Relaxed structures from a DFT study of the reaction P-O + NH3 → P-NH2 + H-O of one molecule with one P-O bond in borophosphosilicate glass with three B and two P to 14 Si (modelled as Si28B6P4O75)

They can include metastable forms, forms that only their symmetry keeps from distorting, and reference structures, such as a clean host or a free molecule. Many lattices were held, and may come from another functional. Learned potentials proposed many of the starting structures, and made any amorphous part.

A cell of the film with the gas or its products, at a minimum along the reaction's path (6 B, 3 H, 1 N, 75 O, 4 P and 28 Si atoms), relaxed in r2SCAN+rVV10:
117
Lattice="11.6022 -0.2262 0.2442 -0.2275 11.764 -0.137 0.246 -0.1383 11.7051" pbc="T T T"
H 1.616 3.984 0.009
Si 5.959 8.655 0.038
O 1.382 8.888 -0.049
H 2.338 5.49 0.067
N 2.49 4.484 0.176
O 4.979 9.925 0.237
O 8.343 1.622 0.307
O 10.767 0.663 0.405
B 4.275 1.582 0.486
O 5.318 7.225 0.498
O 9.864 3.699 0.554
O 8.409 10.882 0.739
Si 10.257 5.209 0.935
O 7.313 8.806 0.912
Si 9.29 0.576 1.086
O 0.19 5.472 1.222
O 3.256 2.548 1.252
P 1.996 9.006 1.367
O 2.709 10.39 1.416
Si 4.318 10.836 1.406
O 4.765 0.651 1.478
O 4.463 4.903 1.493
B 8.084 9.782 1.47
Si 5.444 6.181 1.738
O 2.81 7.833 1.705
O 6.973 5.605 1.758
P 3.255 3.966 1.872
O 9.33 5.776 2.106
B 0.986 5.691 2.324
O 0.727 9.154 2.283
B 8.052 6.181 2.359
O 2.053 4.82 2.549
O 9.328 0.976 2.67
O 8.555 9.66 2.741
O 5.033 10.321 2.773
O 0.693 6.667 3.233
O 5.119 6.832 3.154
O 3.785 3.535 3.335
O 7.884 7.178 3.259
Si 0.254 8.203 3.55
Si 8.714 8.458 3.81
O 10.27 8.082 3.945
P 8.974 0.817 4.187
O 7.409 0.851 4.244
Si 4.533 10.205 4.299
O 2.929 10.358 4.283
Si 4.956 7.182 4.703
O 9.392 11.475 4.741
O 9.342 2.23 4.794
Si 3.841 2.861 4.792
O 0.933 8.803 4.876
O 4.939 8.779 4.914
O 5.319 2.249 4.954
O 2.787 1.663 5.071
O 0.215 1.973 5.179
O 3.542 6.536 5.154
O 7.997 8.723 5.233
O 5.174 11.361 5.222
Si 6.216 0.984 5.368
O 1.215 5.028 5.411
Si 1.838 10.019 5.429
O 6.231 6.693 5.606
O 1.056 11.396 5.757
Si 1.46 1.237 5.893
O 3.569 4.025 5.905
Si 2.713 5.403 5.934
Si 10.469 2.429 5.965
O 10.611 4.037 6.117
B 11.54 5.019 6.078
Si 7.421 7.605 6.255
O 11.181 6.293 6.479
O 8.69 6.608 6.661
O 2.648 9.501 6.72
O 6.761 1.237 6.854
P 10.065 7.057 7.287
O 10.309 8.487 7.329
O 1.461 1.795 7.418
O 10.022 1.82 7.378
O 2.483 5.975 7.424
O 6.875 8.316 7.586
Si 3.055 9.549 8.268
Si 6.765 1.183 8.466
O 4.462 8.814 8.502
O 10.066 6.348 8.703
Si 2.036 2.31 8.828
Si 5.841 8.033 8.782
O 3.051 11.063 8.815
O 8.214 0.624 8.89
Si 9.667 1.31 8.86
O 3.596 1.895 8.918
Si 2.163 5.51 8.921
O 5.597 6.426 8.9
O 1.925 3.912 8.953
O 5.643 0.228 9.121
O 6.523 2.661 9.08
O 1.893 8.806 9.104
O 10.702 0.22 9.445
Si 4.121 0.506 9.612
O 0.842 6.169 9.55
B 4.788 5.65 9.664
O 3.444 5.956 9.798
O 9.687 2.603 9.856
Si 10.996 6.615 10.023
O 1.209 1.67 10.08
O 6.524 8.481 10.168
O 5.23 4.549 10.319
Si 0.908 9.254 10.289
O 11.147 8.187 10.351
O 0.638 10.819 10.394
Si 6.216 3.283 10.555
Si 11.75 0.261 10.677
O 7.664 3.772 11.125
O 3.833 0.644 11.181
H 3.426 4.068 11.179
Si 8.995 2.881 11.3
O 10.302 5.94 11.298
O 5.529 2.287 11.588

A cell of the film with the gas or its products, at a minimum along the reaction's path (6 B, 3 H, 1 N, 75 O, 4 P and 28 Si atoms), relaxed in r2SCAN+rVV10:
117
Lattice="11.6022 -0.2262 0.2442 -0.2275 11.764 -0.137 0.246 -0.1383 11.7051" pbc="T T T"
O 10.528 0.254 0.217
O 8.225 1.472 0.194
H 2.045 5.609 0.18
H 1.083 6.964 0.162
Si 5.755 8.498 0.176
O 1.399 9.29 0.154
O 4.82 9.796 0.39
O 2.551 3.621 0.612
O 9.659 3.52 0.729
N 1.728 6.42 0.732
O 5.058 7.098 0.651
O 8.038 10.775 0.802
Si 9.115 0.385 0.993
Si 10.305 4.98 0.951
H 2.522 7.039 0.959
O 7.101 8.627 1.068
O 5.058 0.638 1.266
O 9.23 6.037 1.527
O 2.682 10.908 1.534
Si 4.352 10.893 1.475
P 1.964 9.519 1.579
B 7.834 9.667 1.569
O -0.06 5.076 1.694
O 4.451 4.735 1.823
O 6.916 5.587 1.769
P 3.029 4.045 1.927
Si 5.375 6.069 1.89
O 2.906 8.479 2.018
B 1.049 5.881 2.096
B 8.058 6.216 2.192
O 0.678 9.611 2.443
O 9.415 0.844 2.532
O 2.138 5.059 2.7
O 8.357 9.595 2.815
O 3.243 2.855 2.927
O 5.015 10.511 2.887
O 0.696 6.96 2.971
O 5.112 6.796 3.289
O 8.015 7.019 3.293
Si 0.244 8.38 3.511
Si 8.684 8.39 3.849
O 10.266 8.226 3.943
O 7.489 0.854 4.035
P 9.055 0.773 4.053
O 5.243 2.081 4.407
Si 4.603 10.265 4.429
Si 3.74 2.649 4.47
O 3.006 10.41 4.541
O 9.463 2.189 4.622
O 9.414 11.442 4.676
Si 4.979 7.212 4.828
O 0.92 8.829 4.893
O 5.044 8.819 4.957
Si 6.276 1.067 5.107
O 0.289 1.919 5.205
O 3.712 4.08 5.198
O 2.846 1.573 5.271
O 8.003 8.621 5.297
O 5.362 11.405 5.294
O 3.565 6.666 5.393
O 1.294 5.137 5.456
Si 1.827 9.962 5.563
O 6.232 6.675 5.728
Si 10.532 2.457 5.838
Si 2.856 5.29 5.837
O 10.688 4.064 5.902
O 1.065 11.341 5.942
Si 1.466 1.18 6.026
B 11.594 5.059 6.046
Si 7.456 7.538 6.363
O 6.832 1.717 6.477
O 11.19 6.274 6.563
O 8.713 6.526 6.739
O 2.487 9.237 6.841
O 10.024 1.976 7.287
O 2.944 5.159 7.44
P 10.069 6.989 7.391
O 1.41 1.785 7.524
O 10.291 8.422 7.489
O 6.973 8.214 7.744
Si 6.727 1.467 8.069
Si 3.078 9.464 8.304
O 5.558 0.4 8.365
O 4.576 8.92 8.435
O 8.103 0.86 8.636
O 3.007 11.052 8.6
Si 9.628 1.376 8.723
O 10.041 6.261 8.803
Si 5.82 7.981 8.84
O 6.385 2.84 8.859
Si 2.232 5.2 8.875
O 0.969 6.184 8.91
O 5.388 6.423 8.884
Si 1.896 2.186 9.013
O 3.484 1.878 9.085
O 10.542 0.144 9.219
Si 4.215 0.448 9.244
O 1.662 3.75 9.264
O 2.161 8.707 9.392
B 4.712 5.61 9.745
O 9.767 2.518 9.881
O 3.351 5.737 9.909
Si 11.219 6.328 9.94
O 0.381 10.556 10.031
O 1.082 1.359 10.132
O 6.364 8.335 10.315
Si 6.255 3.348 10.4
O 5.346 4.652 10.45
Si 0.974 9.137 10.377
Si 11.533 0.01 10.492
O 11.418 7.791 10.61
O 4.532 0.204 10.807
O 7.721 3.707 10.967
O 10.941 5.331 11.15
Si 8.977 2.755 11.286
O 5.642 2.232 11.384
B 5.162 1.018 11.712

A cell of the film with the gas or its products, at a minimum along the reaction's path (6 B, 3 H, 1 N, 75 O, 4 P and 28 Si atoms), relaxed in r2SCAN+rVV10:
117
Lattice="11.6022 -0.2262 0.2442 -0.2275 11.764 -0.137 0.246 -0.1383 11.7051" pbc="T T T"
Si 5.759 8.421 0.131
O 0.982 9.108 0.23
O 10.66 0.362 0.269
H 2.722 5.141 0.345
O 4.638 9.556 0.301
O 8.435 1.711 0.466
O 3.782 2.312 0.611
O 5.259 6.934 0.635
O 9.717 3.926 0.701
Si 10.287 5.439 0.703
H 1.598 4.005 0.836
O 8.168 10.891 0.784
O 7.065 8.8 1.004
Si 9.264 0.484 1.087
N 2.479 4.459 1.069
O 5.135 0.418 1.161
O 0.055 5.726 1.307
O 9.26 6.509 1.33
O 2.574 10.753 1.304
Si 4.241 10.756 1.31
P 3.689 3.479 1.529
P 1.742 9.447 1.547
O 4.931 4.404 1.603
B 7.683 9.887 1.566
Si 5.574 5.919 1.87
O 7.157 5.671 1.955
O 2.513 8.315 2.067
B 8.202 6.537 2.187
B 0.465 6.316 2.498
O 0.567 9.909 2.47
H 1.95 5.155 2.622
O 9.599 0.767 2.67
O 4.781 10.35 2.769
O 7.844 9.929 2.92
O 3.323 2.992 2.955
O 1.452 5.75 3.224
O 4.966 6.454 3.248
O 11.404 7.175 3.209
O 8.171 7.357 3.265
Si -0.086 8.874 3.588
O 7.482 0.986 3.914
Si 8.463 8.822 3.926
P 9.025 0.827 4.127
O 10.021 9.1 4.078
Si 4.564 10.163 4.34
O 5.217 1.992 4.435
Si 3.763 2.641 4.515
O 9.442 2.25 4.666
Si 4.932 7.074 4.74
O 4.993 8.674 4.749
O 3.027 10.4 4.729
O 0.808 9.009 4.898
O 9.421 -0.232 5.045
Si 6.304 0.972 5.054
O 5.479 11.255 5.117
O 2.762 1.6 5.204
O 0.215 1.858 5.232
O 3.787 4.031 5.308
O 3.554 6.603 5.439
O 7.743 8.771 5.364
O 6.235 6.586 5.595
Si 1.799 9.979 5.694
O 10.735 4.1 5.814
O 1.386 4.948 5.843
B 0.077 5.268 5.784
Si 10.523 2.499 5.875
Si 2.961 5.228 6.015
Si 1.439 1.222 6.068
O 1.112 11.39 6.116
O 11.277 6.352 6.225
Si 7.416 7.478 6.273
O 8.783 6.553 6.404
O 6.866 1.545 6.451
P 10.134 7.049 7.044
O 2.324 9.105 6.951
O 10.294 8.488 7.137
O 10.064 2.143 7.373
O 1.394 1.955 7.513
O 3.222 5.187 7.606
O 7 7.924 7.757
Si 6.839 1.416 8.065
O 4.549 8.571 8.314
Si 3.138 9.347 8.319
O 10.167 6.3 8.438
O 3.236 10.948 8.441
O 5.697 0.382 8.506
O 8.23 0.845 8.641
O 6.587 2.879 8.734
Si 9.703 1.466 8.793
O 1.097 6.246 8.817
Si 5.838 7.753 8.847
O 3.55 1.826 8.899
Si 1.995 2.252 8.985
Si 2.362 5.273 8.965
O 5.553 6.171 9.075
Si 4.269 0.404 9.246
O 10.677 0.269 9.268
O 1.827 3.809 9.36
Si 11.265 6.494 9.631
O 2.322 8.783 9.591
B 4.751 5.431 9.877
O 9.793 2.59 9.977
O 3.418 5.791 10.089
O 11.363 8.013 10.141
O 0.574 10.701 10.065
O 1.204 1.486 10.166
Si 6.356 3.184 10.321
O 6.373 8.271 10.273
Si 0.972 9.194 10.352
Si 11.666 0.121 10.541
O 5.171 4.281 10.46
O 4.261 0.241 10.834
O 10.81 5.583 10.852
O 7.71 3.777 10.999
O 6.025 1.829 11.093
Si 9.041 2.941 11.381
B 5 1.081 11.743

A cell of the film after the reaction (6 B, 3 H, 1 N, 75 O, 4 P and 28 Si atoms), relaxed in r2SCAN+rVV10:
117
Lattice="11.6022 -0.2262 0.2442 -0.2275 11.764 -0.137 0.246 -0.1383 11.7051" pbc="T T T"
Si 5.674 8.427 0.149
O 10.713 0.404 0.328
H 1.669 3.457 0.255
O 1.298 9.018 0.34
O 8.402 1.611 0.427
O 4.59 9.567 0.454
O 3.846 2.244 0.553
O 5.167 6.953 0.658
O 9.713 3.776 0.766
N 2.259 4.035 0.84
Si 10.241 5.293 0.848
O 8.278 10.815 0.79
O 7.059 8.785 0.907
O 5.267 0.439 1.132
Si 9.289 0.455 1.101
H 1.856 4.867 1.243
O 2.61 10.919 1.39
Si 4.294 10.851 1.387
P 3.555 3.377 1.474
O -0.017 5.54 1.499
O 9.208 6.334 1.505
B 7.688 9.835 1.525
O 4.666 4.461 1.626
P 1.835 9.6 1.679
O 7.016 5.581 1.921
Si 5.432 5.9 1.871
B 8.064 6.411 2.237
B 0.653 6.396 2.342
O 2.651 8.63 2.432
O 0.526 9.998 2.434
O 1.978 6.162 2.536
O 9.589 0.8 2.675
H 2.431 7.027 2.705
O 3.34 2.821 2.918
O -0.008 7.423 2.928
O 7.761 9.862 2.891
O 4.79 10.537 2.876
O 4.953 6.505 3.277
O 7.971 7.282 3.278
Si 11.502 8.684 3.779
Si 8.383 8.744 3.879
O 9.958 8.962 3.916
O 7.509 0.923 3.968
P 9.059 0.801 4.147
Si 4.55 10.218 4.422
O 5.275 2.045 4.516
Si 3.785 2.633 4.488
O 9.46 2.219 4.723
Si 4.945 7.119 4.77
O 5.016 8.72 4.754
O 3.009 10.401 4.825
O 0.711 9.101 4.887
O 9.298 11.48 4.862
Si 6.334 0.981 5.111
O 0.286 1.945 5.234
O 3.724 4.085 5.169
O 5.45 11.297 5.237
O 2.829 1.596 5.259
O 1.309 5.115 5.395
O 3.542 6.659 5.432
O 7.78 8.765 5.368
O 6.224 6.634 5.663
Si 1.728 10.012 5.726
Si 10.544 2.484 5.926
Si 2.856 5.264 5.85
O 10.698 4.098 5.965
B 11.616 5.088 6.007
Si 1.475 1.26 6.085
O 1.072 11.436 6.136
Si 7.415 7.527 6.333
O 11.243 6.359 6.397
O 6.989 1.523 6.475
O 8.762 6.585 6.553
O 2.175 9.107 6.989
P 10.107 7.083 7.208
O 10.289 8.522 7.261
O 10.128 2.022 7.406
O 2.924 5.108 7.447
O 1.423 1.974 7.538
O 6.987 8.059 7.785
Si 6.917 1.374 8.084
O 4.469 8.48 8.181
Si 3.094 9.311 8.296
O 3.276 10.903 8.428
O 5.748 0.35 8.478
O 10.126 6.377 8.623
O 8.283 0.77 8.694
O 6.678 2.857 8.705
Si 9.768 1.369 8.836
Si 5.779 7.763 8.802
O 3.6 1.773 8.897
Si 2.326 5.227 8.936
O 1.034 6.177 8.942
Si 2.054 2.214 9.007
O 5.638 6.151 8.963
Si 4.329 0.352 9.234
O 10.749 0.178 9.333
O 1.885 3.758 9.421
O 2.347 8.751 9.608
B 4.809 5.414 9.756
Si 11.247 6.464 9.813
O 3.49 5.801 9.89
O 9.857 2.512 10.004
O 1.282 1.423 10.19
Si 6.411 3.185 10.28
O 6.148 8.308 10.267
O 0.631 10.646 10.282
O 5.238 4.293 10.386
O 11.438 7.95 10.403
Si 1.077 9.141 10.498
Si 11.731 0.078 10.619
O 4.354 0.175 10.82
O 6.072 1.82 11.022
O 7.77 3.746 10.982
O 10.772 5.538 11.017
Si 9.054 2.851 11.384
B 5.074 1.074 11.708

A cell of the film after the gas was taken out (6 B, 75 O, 4 P and 28 Si atoms), relaxed in r2SCAN+rVV10:
113
Lattice="11.6022 -0.2262 0.2442 -0.2275 11.764 -0.137 0.246 -0.1383 11.7051" pbc="T T T"
O 1.506 8.902 0.004
Si 5.847 8.567 0.113
O 10.734 0.483 0.35
O 8.363 1.574 0.307
O 4.831 9.796 0.348
O 9.843 3.658 0.646
O 5.227 7.139 0.577
O 8.294 10.848 0.766
O 2.538 3.37 0.86
Si 10.245 5.187 0.955
O 7.204 8.769 0.965
Si 9.287 0.495 1.069
O 0.175 5.51 1.227
O 4.817 0.598 1.317
P 1.934 9.166 1.466
B 7.916 9.787 1.528
O 2.605 10.588 1.479
Si 4.247 10.802 1.456
O 4.398 4.869 1.69
O 6.923 5.586 1.856
Si 5.389 6.146 1.853
P 3.046 4.137 1.983
O 2.785 8.115 2.023
O 9.293 5.822 2.08
O 0.566 9.332 2.214
B 0.923 5.896 2.302
B 8.022 6.193 2.401
O 9.476 0.902 2.639
O 2.124 5.272 2.578
O 8.266 9.741 2.84
O 4.978 10.43 2.84
O 0.486 6.841 3.183
O 5.086 6.861 3.248
O 3.338 3.272 3.255
O 7.858 7.186 3.314
Si 0.115 8.379 3.498
O 10.15 8.297 3.937
Si 8.574 8.532 3.868
P 9.037 0.825 4.137
O 7.472 0.948 4.062
Si 4.566 10.291 4.391
O 2.968 10.468 4.448
O 9.452 2.23 4.727
O 5.299 2.27 4.658
Si 3.786 2.819 4.748
Si 4.955 7.249 4.793
O 0.847 8.948 4.791
O 9.343 11.478 4.774
O 4.986 8.855 4.971
Si 6.289 1.112 5.187
O 0.308 1.964 5.21
O 5.308 11.46 5.228
O 2.873 1.608 5.292
O 3.553 6.653 5.324
O 7.918 8.744 5.325
O 1.304 5.096 5.47
Si 1.808 10.02 5.484
O 6.219 6.705 5.678
O 3.679 4.08 5.755
Si 10.553 2.466 5.92
O 1.076 11.388 5.942
Si 1.486 1.226 6.036
O 10.688 4.078 6.008
Si 2.798 5.42 6.025
B 11.61 5.066 6.076
Si 7.435 7.572 6.331
O 11.238 6.319 6.524
O 6.93 1.568 6.593
O 8.744 6.594 6.63
O 2.516 9.235 6.696
P 10.092 7.064 7.303
O 10.107 1.925 7.362
O 10.313 8.499 7.354
O 1.419 1.83 7.532
O 2.655 5.768 7.586
O 6.951 8.173 7.735
Si 6.858 1.313 8.186
Si 3.05 9.394 8.191
O 4.487 8.717 8.388
O 5.705 0.235 8.513
O 3.091 10.975 8.52
O 8.254 0.721 8.724
O 10.056 6.356 8.714
Si 9.741 1.34 8.814
Si 5.813 7.923 8.839
O 3.616 1.814 8.909
Si 2.053 2.244 8.96
O 6.517 2.692 8.964
O 5.519 6.341 9.019
Si 2.207 5.394 9.093
Si 4.267 0.368 9.223
O 1.938 3.817 9.165
O 1.985 8.708 9.176
O 10.727 0.192 9.379
O 0.833 6.105 9.501
B 4.747 5.577 9.849
O 9.779 2.562 9.894
O 3.415 5.865 10.049
Si 11.006 6.537 10.035
O 1.275 1.5 10.161
O 6.394 8.444 10.244
Si 0.973 9.159 10.333
O 0.653 10.712 10.325
O 5.266 4.482 10.445
O 11.215 8.084 10.445
Si 6.282 3.256 10.471
Si 11.751 0.144 10.64
O 4.386 0.216 10.824
O 7.719 3.71 11.07
Si 9.051 2.836 11.321
O 10.27 5.827 11.264
O 5.676 2.132 11.457
B 5.03 0.988 11.757

A cell of the film with the gas or its products, at a minimum along the reaction's path (6 B, 3 H, 1 N, 75 O, 4 P and 28 Si atoms), relaxed in r2SCAN+rVV10:
117
Lattice="11.6022 -0.2262 0.2442 -0.2275 11.764 -0.137 0.246 -0.1383 11.7051" pbc="T T T"
O 1.057 9.813 0.001
B 4.762 0.946 0.131
O 8.307 1.47 0.167
Si 5.792 8.417 0.194
O 4.793 9.635 0.51
O 5.181 6.985 0.656
O 2.502 3.421 0.824
O 9.686 3.572 0.763
O 8.065 10.748 0.775
Si 9.15 0.353 0.964
Si 10.174 5.091 1.024
O 7.164 8.593 1.04
O 2.245 7.876 1.186
O 0.095 5.396 1.311
P 1.66 9.213 1.295
O 4.737 0.437 1.407
H 1.15 1.76 1.433
B 7.833 9.663 1.565
Si 4.228 10.642 1.616
O 2.621 10.351 1.774
O 4.394 4.747 1.879
H 0.481 0.356 1.956
P 2.977 4.096 2.019
O 6.877 5.503 2.027
Si 5.349 6.056 1.976
O 9.245 5.83 2.105
N 0.884 1.236 2.27
B 0.88 5.867 2.323
O 0.443 9.299 2.272
O 9.347 0.81 2.521
B 7.985 6.149 2.506
O 2.101 5.27 2.594
H 1.762 0.995 2.725
O 8.264 9.646 2.855
O 4.98 10.326 3
O 0.458 6.816 3.214
O 3.129 3.141 3.251
O 4.986 6.882 3.31
O 7.83 7.128 3.431
Si 0.07 8.341 3.559
P 9.013 0.788 4.048
Si 8.546 8.488 3.952
O 7.445 0.941 4.08
O 10.117 8.241 4.082
O 5.174 2.118 4.519
O 9.467 2.201 4.58
Si 4.594 10.234 4.566
Si 3.689 2.711 4.716
O 3.007 10.43 4.694
O 9.334 11.447 4.684
O 0.871 8.916 4.807
Si 4.951 7.19 4.892
O 4.99 8.787 5.139
Si 6.242 1.104 5.178
O 5.383 11.41 5.337
O 2.784 1.543 5.354
O 0.224 1.915 5.358
O 7.871 8.716 5.406
O 1.327 5.075 5.471
O 3.569 6.591 5.467
Si 1.766 9.959 5.624
O 3.695 3.998 5.694
O 10.681 4.146 5.685
O 6.239 6.613 5.712
Si 10.492 2.543 5.809
B 11.619 5.069 5.995
Si 1.414 1.172 6.14
Si 2.814 5.309 6.073
O 1.017 11.329 6.051
Si 7.427 7.503 6.39
O 6.742 1.732 6.58
O 11.259 6.256 6.603
O 8.765 6.557 6.646
O 2.338 9.098 6.86
O 9.916 2.276 7.291
P 10.1 7.006 7.355
O 10.343 8.437 7.431
O 1.419 1.792 7.632
O 2.669 5.491 7.655
O 6.919 8.017 7.824
Si 6.711 1.413 8.167
Si 3.004 9.242 8.307
O 4.425 8.51 8.403
O 5.663 0.228 8.482
O 8.156 0.913 8.642
O 3.123 10.829 8.58
Si 9.596 1.624 8.725
O 10.004 6.294 8.76
Si 5.762 7.765 8.913
O 6.316 2.715 9.046
O 3.561 1.673 9.09
Si 2.008 2.122 9.101
O 10.605 0.473 9.186
Si 2.165 5.25 9.169
O 5.501 6.184 9.154
Si 4.271 0.238 9.286
O 1.903 3.684 9.391
O 0.774 5.983 9.443
O 2.008 8.611 9.408
O 0.228 10.585 9.613
O 9.628 2.767 9.887
B 4.654 5.485 9.976
O 3.334 5.838 10.105
Si 10.972 6.403 10.078
O 1.19 1.309 10.239
Si 0.773 9.227 10.229
O 6.295 8.345 10.319
Si 11.545 0.054 10.418
Si 6.121 3.177 10.595
O 5.082 4.384 10.634
O 11.196 7.92 10.577
O 4.48 -0.005 10.869
O 7.548 3.651 11.202
O 10.244 5.652 11.283
Si 8.925 2.827 11.355
O 5.573 2.002 11.56
O 10.801 0.024 11.872

A cell of the film with the gas or its products, at a minimum along the reaction's path (6 B, 3 H, 1 N, 75 O, 4 P and 28 Si atoms), relaxed in r2SCAN+rVV10:
117
Lattice="11.6022 -0.2262 0.2442 -0.2275 11.764 -0.137 0.246 -0.1383 11.7051" pbc="T T T"
B 4.633 0.875 0.135
Si 5.701 8.447 0.162
O 2.561 3.679 0.6
O 5.112 7.003 0.613
O 4.722 9.648 0.567
O 8.412 10.443 0.609
O 8.767 1.244 0.742
Si 9.696 -0.091 0.864
Si 10.298 5.168 0.907
O 9.795 3.635 0.974
O 2.143 7.859 1.043
O 7.087 8.555 1.001
P 1.557 9.195 1.199
O 0.185 5.525 1.259
O 4.536 0.417 1.422
B 7.937 9.52 1.473
Si 4.101 10.623 1.67
O 9.303 6.092 1.774
O 2.502 10.282 1.812
P 3.026 4.176 1.88
O 4.48 4.764 1.912
O 6.962 5.583 1.866
Si 5.413 6.089 1.92
O 0.308 9.215 2.13
O 10.621 -0.128 2.17
B 0.967 5.948 2.29
B 8.07 6.232 2.339
O 2.176 5.321 2.562
H 10.259 1.842 2.704
O 8.3 9.539 2.793
H 10.022 11.486 2.943
O 3.101 3.07 2.981
H 9.193 3.114 3.048
O 4.869 10.352 3.049
O 0.519 6.83 3.241
O 5.14 6.918 3.275
N 9.668 2.292 3.394
O 7.964 7.028 3.435
Si 0.103 8.364 3.523
Si 8.597 8.436 3.933
O 10.173 8.276 4.165
O 7.408 1.334 4.276
O 9.545 -0.014 4.547
P 8.955 1.331 4.485
O 4.968 1.891 4.463
Si 3.53 2.601 4.474
O 1.018 9.028 4.643
Si 4.653 10.242 4.641
O 2.455 1.51 4.932
Si 5.032 7.169 4.866
O 3.119 10.56 4.97
O 5 8.759 5.14
Si 6.13 1.147 5.278
O 3.659 6.498 5.369
O 7.89 8.706 5.365
O 5.595 11.339 5.359
O 3.638 3.872 5.459
O 1.373 5.101 5.489
O 10.701 4.285 5.7
B 0.081 5.426 5.686
O 6.303 6.614 5.729
Si 1.779 9.992 5.668
O 11.596 1.713 5.776
O 9.058 2.195 5.799
Si 1.322 1.17 6.026
Si 2.909 5.216 5.979
O 0.933 11.329 6.04
Si 10.508 2.786 6.263
O 11.357 6.461 6.385
Si 7.502 7.505 6.388
O 8.855 6.572 6.602
O 6.409 1.807 6.723
O 2.22 9.045 6.909
P 10.198 7.062 7.267
O 1.72 1.867 7.417
O 10.341 8.498 7.436
O 2.956 5.298 7.573
O 7.058 8.007 7.85
O 10.435 2.878 7.87
O 4.49 8.174 8.12
Si 6.858 1.489 8.245
Si 3.173 9.093 8.207
O 8.428 1.193 8.373
O 3.582 10.643 8.384
O 10.261 6.214 8.592
O 6.075 0.175 8.784
O 10.854 0.441 8.794
Si 9.868 1.718 8.848
O 3.833 1.501 8.855
Si 2.297 2.007 8.911
Si 5.843 7.682 8.861
Si 2.451 5.092 9.093
O 6.502 2.736 9.206
O 5.791 6.101 9.212
O 0.503 10.389 9.204
Si 4.534 0.099 9.253
O 1.05 5.851 9.278
O 2.217 3.531 9.365
O 2.339 8.556 9.483
O 1.447 1.084 9.929
Si 11.241 6.263 9.905
Si 11.788 -0.138 9.977
B 4.944 5.407 10.041
O 3.602 5.684 10.044
Si 0.972 9.142 10.092
O 9.864 2.377 10.311
O 6.11 8.433 10.269
O 11.446 7.777 10.421
Si 6.27 3.068 10.777
O 5.439 4.428 10.839
O 4.407 -0.091 10.854
O 10.491 5.453 11.061
O 10.94 -0.266 11.321
O 7.693 3.223 11.524
O 5.474 1.918 11.57
O 1.274 9.717 11.597
Si 9.132 2.545 11.735

A cell of the film after the reaction (6 B, 3 H, 1 N, 75 O, 4 P and 28 Si atoms), relaxed in r2SCAN+rVV10:
117
Lattice="11.6022 -0.2262 0.2442 -0.2275 11.764 -0.137 0.246 -0.1383 11.7051" pbc="T T T"
B 4.696 0.864 0.133
Si 5.695 8.42 0.18
O 2.551 3.658 0.618
O 5.101 6.979 0.633
O 4.72 9.627 0.575
O 8.31 10.476 0.629
O 8.75 1.265 0.697
Si 9.64 -0.095 0.825
Si 10.298 5.174 0.915
O 9.813 3.634 0.952
O 2.139 7.892 1.046
O 7.077 8.529 1.027
P 1.556 9.229 1.205
O 0.186 5.535 1.264
O 4.598 0.412 1.421
B 7.893 9.525 1.494
Si 4.118 10.624 1.668
O 9.294 6.067 1.803
O 2.51 10.321 1.797
P 3.015 4.162 1.896
O 4.475 4.735 1.928
O 6.952 5.562 1.891
Si 5.403 6.065 1.941
O 10.604 -0.134 2.101
O 0.323 9.253 2.157
B 0.97 5.957 2.293
B 8.059 6.218 2.358
H 10.248 1.832 2.648
O 2.178 5.327 2.562
O 8.28 9.544 2.807
H 10.037 11.475 2.886
O 3.068 3.065 3.008
H 9.188 3.096 3.036
O 4.873 10.345 3.052
O 0.529 6.845 3.239
O 5.119 6.891 3.297
N 9.673 2.271 3.358
O 7.945 7.029 3.443
Si 0.1 8.374 3.53
Si 8.586 8.434 3.938
O 10.163 8.267 4.149
O 7.44 1.268 4.263
O 5.017 1.933 4.428
O 9.607 -0.037 4.507
P 8.99 1.295 4.455
Si 3.563 2.613 4.488
Si 4.647 10.238 4.643
O 0.987 9.019 4.681
Si 5.03 7.168 4.884
O 2.535 1.499 5.001
O 3.106 10.526 4.956
O 5.02 8.761 5.145
Si 6.147 1.152 5.255
O 3.655 6.52 5.414
O 7.893 8.702 5.378
O 5.561 11.359 5.362
O 3.669 3.896 5.457
O 1.383 5.097 5.491
O 10.713 4.276 5.657
B 0.087 5.417 5.675
O 6.303 6.608 5.741
Si 1.773 9.983 5.686
O 11.653 1.725 5.752
O 9.096 2.158 5.769
Si 1.356 1.172 6.05
Si 2.914 5.218 5.995
O 0.949 11.333 6.056
Si 10.537 2.776 6.227
O 11.357 6.441 6.397
Si 7.502 7.498 6.398
O 8.856 6.564 6.604
O 6.433 1.832 6.689
O 2.221 9.046 6.93
P 10.198 7.057 7.268
O 10.346 8.494 7.421
O 1.709 1.861 7.456
O 2.946 5.267 7.591
O 10.448 2.879 7.833
O 7.06 7.993 7.864
O 4.495 8.193 8.139
Si 6.857 1.516 8.218
Si 3.176 9.108 8.227
O 8.425 1.217 8.366
O 3.574 10.663 8.389
O 10.25 6.226 8.604
O 6.059 0.208 8.745
O 10.848 0.437 8.755
Si 9.878 1.726 8.818
O 3.8 1.517 8.925
Si 5.842 7.673 8.873
Si 2.259 2.012 8.959
Si 2.428 5.09 9.11
O 6.49 2.763 9.175
O 5.768 6.089 9.209
O 0.52 10.397 9.188
Si 4.533 0.116 9.258
O 1.042 5.877 9.281
O 2.161 3.538 9.402
O 2.351 8.575 9.51
Si 11.232 6.286 9.914
Si 11.753 -0.149 9.957
O 1.389 1.093 9.967
B 4.925 5.398 10.045
O 3.584 5.678 10.059
Si 0.974 9.16 10.1
O 9.901 2.386 10.281
O 6.12 8.403 10.289
O 11.443 7.801 10.421
Si 6.286 3.079 10.753
O 5.421 4.417 10.841
O 4.461 -0.105 10.858
O 10.484 5.485 11.076
O 10.843 -0.333 11.253
O 7.724 3.267 11.464
O 5.539 1.904 11.559
O 1.253 9.743 11.607
Si 9.15 2.565 11.695
